Relaxed structures: P63/mmc Co(10-10) on C2/m Lu2Si2O7(110)

5 cells of Co(10-10) on 2 of Lu2Si2O7(110), with [1-213] along [001]; the film is strained by +4.6% and −0.7% in the plane and −2.2% along its normal. The learned potential PET-MAD placed the film on the substrate, for up to three pairs of terminations. DFT then relaxed up to 6 Å on each side of the interface, with the rest of the substrate held and the rest of the film rigid, and the same atoms of each slab alone.

The interface (60 Co, 16 Lu, 56 O and 16 Si atoms), relaxed in r2SCAN+rVV10:
148
Lattice="4.6994 0 0 -1.4087 10.9192 0 0 0 46.08" pbc="T T F"
O 4.308 2.679 6.636
O 3.603 8.139 6.636
O 2.757 0.365 6.891
O 2.053 5.825 6.891
Lu 1.102 3.997 7.292
Lu 0.398 9.456 7.292
Si 3.464 1.651 7.55
Si 2.76 7.111 7.55
O 2.347 2.632 8.311
O 1.642 8.091 8.311
O 4.422 1.124 8.8
O 3.717 6.584 8.8
O 0.413 4.348 9.242
O -0.292 9.807 9.242
Si 0.24 0.084 9.934
Si -0.464 5.544 9.934
Lu 1.858 2.991 10.401
Lu 1.154 8.451 10.401
O 2.993 4.867 10.727
O 2.288 10.327 10.727
O 1.148 0.999 10.93
O 0.444 6.459 10.93
O 3.281 2.264 12.011
O 0.716 3.923 12.03
O 2.577 7.723 12.011
O 0.012 9.383 12.03
Lu 2.586 0.255 12.448
Lu 1.882 5.715 12.448
Si 4.208 3.274 12.896
Si 3.504 8.733 12.896
O 3.281 4.406 13.618
O 2.577 9.866 13.618
O 0.237 2.402 14.058
O -0.468 7.862 14.058
O 1.892 0.399 14.498
O 1.187 5.858 14.498
Si 0.964 1.531 15.22
Si 0.26 6.991 15.22
Lu 2.586 4.549 15.668
Lu 1.882 10.009 15.668
O 4.456 0.881 16.086
O 1.892 2.541 16.105
O 3.752 6.341 16.086
O 1.187 8.001 16.105
O 3.985 3.792 17.253
O 1.421 5.452 17.271
O 3.281 9.252 17.253
O 0.716 10.912 17.271
Lu 3.291 1.784 17.689
Lu 2.586 7.243 17.689
Si 0.213 4.802 18.138
Si -0.491 10.262 18.138
O -0.01 0.475 18.859
O -0.714 5.935 18.859
O 0.941 3.931 19.299
O 0.237 9.391 19.299
O 2.596 1.927 19.739
O 1.892 7.387 19.739
Si 1.669 3.06 20.461
Si 0.964 8.519 20.461
Lu 3.995 0.618 20.91
Lu 3.291 6.078 20.91
O 0.461 2.41 21.327
O 2.596 4.07 21.346
O -0.243 7.87 21.327
O 1.892 9.529 21.346
O -0.683 10.787 22.324
O 0.009 5.299 22.372
O 2.875 1.498 22.603
O 2.174 6.939 22.596
Lu 4.039 3.307 22.941
Lu 3.346 8.793 22.883
Si 1.652 0.728 23.349
Si 0.915 6.241 23.348
O 0.015 7.381 24.069
O 0.75 1.803 24.194
O 0.909 10.414 24.218
O 1.46 5.144 24.432
O 3.17 9.366 24.943
O 3.444 3.581 25.051
Si 1.811 10.039 25.522
Si 2.377 4.66 25.695
Lu -0.58 7.814 26.078
Lu -0.058 2.19 26.151
O 3.417 0.487 26.34
O 3.127 5.931 26.347
O 1.222 8.848 26.447
O 1.356 3.815 26.672
Co 2.752 0.26 28.314
Co 0.32 4.516 28.341
Co 1.563 2.381 28.423
Co 3.558 6.509 28.422
Co 2.291 8.812 28.355
Co 0.427 0.11 29.018
Co -0.108 8.774 28.986
Co 3.905 2.289 29.069
Co 2.654 4.429 29.141
Co 1.204 6.644 29.059
Co 2.058 1.235 30.447
Co 3.047 7.738 30.432
Co 1.838 9.959 30.355
Co 0.826 3.439 30.459
Co -0.405 5.569 30.512
Co 4.387 1.134 31.135
Co 1.918 5.548 31.14
Co 0.694 7.749 31.131
Co -0.521 9.89 31.129
Co 3.161 3.325 31.173
Co 2.645 0.11 32.533
Co 2.449 8.866 32.528
Co 1.421 2.296 32.56
Co 0.214 4.49 32.583
Co 3.674 6.679 32.562
Co 1.301 6.629 33.247
Co 0.274 0.058 33.255
Co 3.756 2.235 33.258
Co 2.535 4.435 33.255
Co 0.075 8.806 33.253
Co 2.034 1.191 34.665
Co 0.813 3.375 34.665
Co -0.409 5.559 34.665
Co 3.069 7.743 34.665
Co 1.847 9.927 34.665
Co 4.384 1.191 35.362
Co 3.163 3.375 35.362
Co 1.941 5.559 35.362
Co 0.719 7.743 35.362
Co -0.502 9.927 35.362
Co 2.645 0.099 36.754
Co 1.424 2.283 36.754
Co 0.202 4.467 36.754
Co 3.68 6.651 36.754
Co 2.458 8.835 36.754
Co 0.296 0.099 37.451
Co 3.773 2.283 37.451
Co 2.552 4.467 37.451
Co 1.33 6.651 37.451
Co 0.109 8.835 37.451
Co 2.034 1.191 38.843
Co 0.813 3.375 38.843
Co -0.409 5.559 38.843
Co 3.069 7.743 38.843
Co 1.847 9.927 38.843
Co 4.384 1.191 39.54
Co 3.163 3.375 39.54
Co 1.941 5.559 39.54
Co 0.719 7.743 39.54
Co -0.502 9.927 39.54

The slab of C2/m Lu2Si2O7(110) alone (16 Lu, 56 O and 16 Si atoms), relaxed in r2SCAN+rVV10:
88
Lattice="4.6994 0 0 -1.4087 10.9192 0 0 0 33.6" pbc="T T F"
O 4.308 2.679 6.755
O 3.603 8.139 6.755
O 2.757 0.365 7.011
O 2.053 5.825 7.011
Lu 1.102 3.997 7.412
Lu 0.398 9.456 7.412
Si 3.464 1.651 7.67
Si 2.76 7.111 7.67
O 2.347 2.632 8.431
O 1.642 8.091 8.431
O 4.422 1.124 8.92
O 3.717 6.584 8.92
O 0.413 4.348 9.362
O -0.292 9.807 9.362
Si 0.24 0.084 10.054
Si -0.464 5.544 10.054
Lu 1.858 2.991 10.521
Lu 1.154 8.451 10.521
O 2.993 4.867 10.847
O 2.288 10.327 10.847
O 1.148 0.999 11.05
O 0.444 6.459 11.05
O 3.281 2.264 12.131
O 2.577 7.723 12.131
O 0.716 3.923 12.15
O 0.012 9.383 12.15
Lu 2.586 0.255 12.568
Lu 1.882 5.715 12.568
Si 4.208 3.274 13.016
Si 3.504 8.733 13.016
O 3.281 4.406 13.738
O 2.577 9.866 13.738
O 0.237 2.402 14.178
O -0.468 7.862 14.178
O 1.892 0.399 14.618
O 1.187 5.858 14.618
Si 0.964 1.531 15.34
Si 0.26 6.991 15.34
Lu 2.586 4.549 15.788
Lu 1.882 10.009 15.788
O 4.456 0.881 16.206
O 1.892 2.541 16.225
O 3.752 6.341 16.206
O 1.187 8.001 16.225
O 3.985 3.792 17.372
O 1.421 5.452 17.391
O 3.281 9.252 17.372
O 0.716 10.912 17.391
Lu 3.291 1.784 17.809
Lu 2.586 7.243 17.809
Si 0.213 4.802 18.257
Si -0.491 10.262 18.257
O -0.01 0.475 18.979
O -0.714 5.935 18.979
O 0.941 3.931 19.419
O 0.237 9.391 19.419
O 2.596 1.927 19.859
O 1.892 7.387 19.859
Si 1.669 3.06 20.581
Si 0.964 8.519 20.581
Lu 3.995 0.618 21.03
Lu 3.291 6.078 21.03
O 0.461 2.41 21.447
O -0.243 7.87 21.447
O 2.596 4.07 21.466
O 1.892 9.529 21.466
O 0.01 5.329 22.518
O -0.694 10.789 22.518
O 2.882 1.475 22.721
O 2.178 6.935 22.721
Lu 4.021 3.334 23.035
Lu 3.317 8.793 23.035
Si 1.634 0.789 23.503
Si 0.93 6.248 23.503
O 0.746 1.972 24.21
O 0.042 7.432 24.21
O 1.46 5.188 24.616
O 0.755 10.648 24.616
O 3.547 3.691 25.12
O 2.843 9.15 25.12
Si 2.417 4.669 25.861
Si 1.713 10.129 25.861
Lu 0.074 2.331 26.147
Lu -0.631 7.791 26.147
O 3.819 0.502 26.523
O 3.115 5.961 26.523
O 1.57 3.647 26.781
O 0.866 9.107 26.781

The strained slab of P63/mmc Co(10-10) alone (60 Co atoms), relaxed in r2SCAN+rVV10:
60
Lattice="4.6994 0 0 -1.4087 10.9192 0 0 0 25.6" pbc="T T F"
Co 2.639 0.062 7.276
Co 1.417 2.246 7.276
Co 0.196 4.43 7.276
Co 3.673 6.614 7.276
Co 2.452 8.797 7.276
Co 0.289 0.062 7.865
Co 3.767 2.246 7.865
Co 2.545 4.43 7.865
Co 1.324 6.614 7.865
Co 0.102 8.797 7.865
Co 2.028 1.154 9.287
Co 0.806 3.338 9.287
Co -0.415 5.522 9.287
Co 3.063 7.705 9.287
Co 1.841 9.889 9.287
Co 4.378 1.154 9.97
Co 3.156 3.338 9.97
Co 1.935 5.522 9.97
Co 0.713 7.705 9.97
Co -0.509 9.889 9.97
Co 2.639 0.062 11.4
Co 1.417 2.246 11.4
Co 0.196 4.43 11.4
Co 3.673 6.614 11.4
Co 2.452 8.797 11.4
Co 0.289 0.062 12.087
Co 3.767 2.246 12.087
Co 2.545 4.43 12.087
Co 1.324 6.614 12.087
Co 0.102 8.797 12.087
Co 2.028 1.154 13.496
Co 0.806 3.338 13.496
Co -0.415 5.522 13.496
Co 3.063 7.705 13.496
Co 1.841 9.889 13.496
Co 4.378 1.154 14.193
Co 3.156 3.338 14.193
Co 1.935 5.522 14.193
Co 0.713 7.705 14.193
Co -0.509 9.889 14.193
Co 2.639 0.062 15.585
Co 1.417 2.246 15.585
Co 0.196 4.43 15.585
Co 3.673 6.614 15.585
Co 2.452 8.797 15.585
Co 0.289 0.062 16.282
Co 3.767 2.246 16.282
Co 2.545 4.43 16.282
Co 1.324 6.614 16.282
Co 0.102 8.797 16.282
Co 2.028 1.154 17.674
Co 0.806 3.338 17.674
Co -0.415 5.522 17.674
Co 3.063 7.705 17.674
Co 1.841 9.889 17.674
Co 4.378 1.154 18.37
Co 3.156 3.338 18.37
Co 1.935 5.522 18.37
Co 0.713 7.705 18.37
Co -0.509 9.889 18.37
